Relaxed structures: Fm-3m NaCl(100) on R-3 ZnPdF6(11-20)

5 cells of NaCl(100) on 2 of ZnPdF6(11-20), with [001] along [1-10-1]; the film is strained by +4.5% and −4.8% in the plane and +0.4% along its normal. The learned potential PET-MAD placed the film on the substrate, for up to three pairs of terminations. DFT then relaxed up to 6 Å on each side of the interface, with the rest of the substrate held and the rest of the film rigid, and the same atoms of each slab alone.

The interface (35 Cl, 96 F, 35 Na, 16 Pd and 16 Zn atoms), relaxed in r2SCAN+rVV10:
198
Lattice="5.3466 0 0 1.842 14.3388 0 0 0 53.76" pbc="T T F"
F 2.608 6.743 7.327
F 3.529 13.913 7.327
F 5.164 6.721 7.99
F 6.085 13.89 7.99
F 2.842 1.882 8.226
F 3.763 9.051 8.226
Pd 2.661 0.023 8.839
Pd 3.582 7.192 8.839
Zn 3.227 3.449 9.241
Zn 4.148 10.619 9.241
F 3.381 5.343 9.447
F 4.301 12.513 9.447
F 1.009 0.542 9.764
F 5.033 3.037 9.769
F 1.93 7.711 9.764
F 5.954 10.206 9.769
F 3.655 0.551 10.458
F 4.576 7.721 10.458
F 0.797 5.3 10.642
F 1.718 12.469 10.642
F 2.166 2.975 10.764
F 3.087 10.144 10.764
Zn 5.337 0.019 11.362
Zn 6.258 7.188 11.362
Pd 0.482 3.586 11.452
Pd 1.403 10.755 11.452
F 4.128 4.151 12.137
F 5.049 11.32 12.137
F 5.521 1.85 12.206
F 6.441 9.019 12.206
F 2.617 6.602 12.273
F 3.538 13.771 12.273
F 1.373 4.157 13.04
F 5.247 6.62 13.008
F 2.294 11.327 13.04
F 6.168 13.79 13.008
F 2.901 1.754 13.073
F 3.822 8.923 13.073
Pd 2.673 0 13.833
Zn 3.134 3.585 13.833
Pd 3.594 7.169 13.833
Zn 4.055 10.754 13.833
F 1.015 0.557 14.629
F 3.358 5.423 14.6
F 1.936 7.727 14.629
F 4.279 12.592 14.6
F 4.847 3.011 14.702
F 5.768 10.181 14.702
F 3.634 0.573 15.396
F 4.555 7.743 15.396
F 2.119 3.027 15.469
F 0.697 5.331 15.498
F 3.04 10.197 15.469
F 1.618 12.5 15.498
Zn 0 0 16.265
Pd 0.46 3.585 16.265
Zn 0.921 7.169 16.265
Pd 1.381 10.754 16.265
F 5.571 1.838 17.032
F 6.492 9.008 17.032
F 4.149 4.142 17.061
F 2.634 6.596 17.134
F 5.07 11.312 17.061
F 3.555 13.765 17.134
F 1.421 4.158 17.828
F 2.342 11.328 17.828
F 2.909 1.746 17.93
F 5.253 6.612 17.901
F 3.831 8.916 17.93
F 6.174 13.781 17.901
Pd 2.673 0 18.697
Zn 3.134 3.585 18.697
Pd 3.594 7.169 18.697
Zn 4.055 10.754 18.697
F 1.015 0.557 19.493
F 3.358 5.423 19.464
F 1.936 7.727 19.493
F 4.279 12.592 19.464
F 4.847 3.011 19.566
F 5.768 10.181 19.566
F 3.634 0.573 20.26
F 2.119 3.027 20.334
F 4.555 7.743 20.26
F 3.04 10.197 20.334
F 0.697 5.331 20.362
F 1.618 12.5 20.362
Zn 0 0 21.129
Pd 0.46 3.585 21.129
Zn 0.921 7.169 21.129
Pd 1.381 10.754 21.129
F 5.556 1.839 21.89
F 4.154 4.127 21.94
F 2.689 6.596 21.876
F 6.5 9.005 21.879
F 5.082 11.316 21.938
F 3.504 13.775 22.109
F 1.436 4.155 22.674
F 3.887 8.902 22.7
F 2.357 11.308 22.683
F 5.257 6.601 22.769
F 6.119 13.83 22.803
F 2.826 1.714 22.906
Pd 3.567 7.178 23.463
Zn 3.148 3.562 23.59
Zn 4.107 10.73 23.573
Pd 4.477 14.306 23.678
F 1.885 7.791 24.125
F 3.256 5.465 24.264
F 4.844 2.976 24.44
F 4.302 12.548 24.411
F 5.736 10.115 24.531
F 0.999 0.441 24.608
F 5.954 5.467 25.085
F 4.349 7.722 25.148
F 3.074 10.091 25.077
F 2.119 3.129 25.197
F 3.572 0.496 25.284
F 1.649 12.423 25.521
Zn 6.16 7.252 25.641
Pd 5.785 3.741 25.957
Pd 1.491 10.588 26.092
Zn 5.252 0.001 26.184
F 1.341 8.705 26.701
F 5.6 2.041 26.816
F 4.171 4.25 26.779
F 5.369 11.002 27.183
F 1.319 4.589 27.407
F 2.608 10.986 27.55
Cl 6.838 14.089 28.38
Na 4.72 3.388 28.972
Na 2.26 0.107 29.538
Na 1.833 5.79 29.533
Cl 4.49 6.079 29.478
Na 4.33 8.924 29.494
Na 1.501 11.379 29.469
Cl 2.108 2.782 29.623
Cl 1.666 8.659 29.692
Cl 4.2 11.759 29.777
Cl 2.218 0.171 32.312
Cl 4.739 3.016 32.312
Na 2.066 3.054 32.342
Na 4.535 5.943 32.29
Cl 1.864 5.877 32.355
Na 1.693 8.756 32.388
Cl 4.366 8.804 32.389
Na 4.198 11.617 32.442
Cl 1.523 11.739 32.351
Na 4.891 0.23 32.492
Na 2.205 0.186 35.162
Cl 4.878 0.186 35.162
Cl 2.039 3.054 35.162
Na 4.712 3.054 35.162
Na 1.873 5.921 35.162
Cl 4.546 5.921 35.162
Cl 1.706 8.789 35.162
Na 4.38 8.789 35.162
Na 1.54 11.657 35.162
Cl 4.213 11.657 35.162
Cl 2.205 0.186 37.947
Na 4.878 0.186 37.947
Na 2.039 3.054 37.947
Cl 4.712 3.054 37.947
Cl 1.873 5.921 37.947
Na 4.546 5.921 37.947
Na 1.706 8.789 37.947
Cl 4.38 8.789 37.947
Cl 1.54 11.657 37.947
Na 4.213 11.657 37.947
Na 2.205 0.186 40.733
Cl 4.878 0.186 40.733
Cl 2.039 3.054 40.733
Na 4.712 3.054 40.733
Na 1.873 5.921 40.733
Cl 4.546 5.921 40.733
Cl 1.706 8.789 40.733
Na 4.38 8.789 40.733
Na 1.54 11.657 40.733
Cl 4.213 11.657 40.733
Cl 2.211 0.185 43.504
Na 4.889 0.194 43.536
Na 2.049 3.061 43.536
Cl 4.718 3.053 43.504
Cl 1.879 5.921 43.504
Na 4.556 5.929 43.536
Na 1.717 8.797 43.536
Cl 4.386 8.788 43.504
Cl 1.546 11.656 43.504
Na 4.224 11.665 43.536
Na 2.209 0.189 46.245
Na 4.716 3.056 46.245
Na 1.877 5.924 46.245
Na 4.384 8.792 46.245
Na 1.544 11.66 46.245
Cl 4.883 0.186 46.354
Cl 2.043 3.054 46.354
Cl 4.55 5.921 46.354
Cl 1.711 8.789 46.354
Cl 4.218 11.657 46.354

The strained slab of Fm-3m NaCl(100) alone (35 Cl and 35 Na atoms), relaxed in r2SCAN+rVV10:
70
Lattice="5.3466 0 0 1.842 14.3388 0 0 0 30.24" pbc="T T F"
Cl 4.886 0.219 6.719
Cl 2.046 3.084 6.716
Cl 4.553 5.954 6.723
Cl 1.713 8.82 6.718
Cl 4.224 11.685 6.715
Na 2.212 0.224 6.824
Na 4.719 3.086 6.833
Na 1.881 5.946 6.824
Na 4.385 8.819 6.831
Na 1.549 11.672 6.828
Na 4.884 0.214 9.516
Na 2.045 3.079 9.528
Na 4.552 5.954 9.526
Na 1.712 8.817 9.524
Na 4.222 11.688 9.523
Cl 2.21 0.216 9.557
Cl 4.717 3.083 9.56
Cl 1.878 5.95 9.56
Cl 4.385 8.819 9.565
Cl 1.548 11.685 9.561
Na 2.209 0.215 12.333
Cl 4.883 0.215 12.333
Cl 2.043 3.083 12.333
Na 4.717 3.083 12.333
Na 1.877 5.95 12.333
Cl 4.55 5.95 12.333
Cl 1.711 8.818 12.333
Na 4.384 8.818 12.333
Na 1.544 11.686 12.333
Cl 4.218 11.686 12.333
Cl 2.209 0.215 15.119
Na 4.883 0.215 15.119
Na 2.043 3.083 15.119
Cl 4.717 3.083 15.119
Cl 1.877 5.95 15.119
Na 4.55 5.95 15.119
Na 1.711 8.818 15.119
Cl 4.384 8.818 15.119
Cl 1.544 11.686 15.119
Na 4.218 11.686 15.119
Na 2.209 0.215 17.904
Cl 4.883 0.215 17.904
Cl 2.043 3.083 17.904
Na 4.717 3.083 17.904
Na 1.877 5.95 17.904
Cl 4.55 5.95 17.904
Cl 1.711 8.818 17.904
Na 4.384 8.818 17.904
Na 1.544 11.686 17.904
Cl 4.218 11.686 17.904
Cl 2.215 0.214 20.675
Na 4.893 0.222 20.707
Na 2.054 3.09 20.707
Cl 4.723 3.082 20.675
Cl 1.883 5.95 20.675
Na 4.561 5.958 20.707
Na 1.721 8.826 20.707
Cl 4.39 8.817 20.675
Cl 1.55 11.685 20.675
Na 4.228 11.694 20.707
Na 2.214 0.217 23.417
Na 4.721 3.085 23.417
Na 1.881 5.953 23.417
Na 4.388 8.821 23.417
Na 1.548 11.688 23.417
Cl 4.887 0.215 23.525
Cl 2.047 3.082 23.525
Cl 4.554 5.95 23.525
Cl 1.715 8.818 23.525
Cl 4.222 11.686 23.525
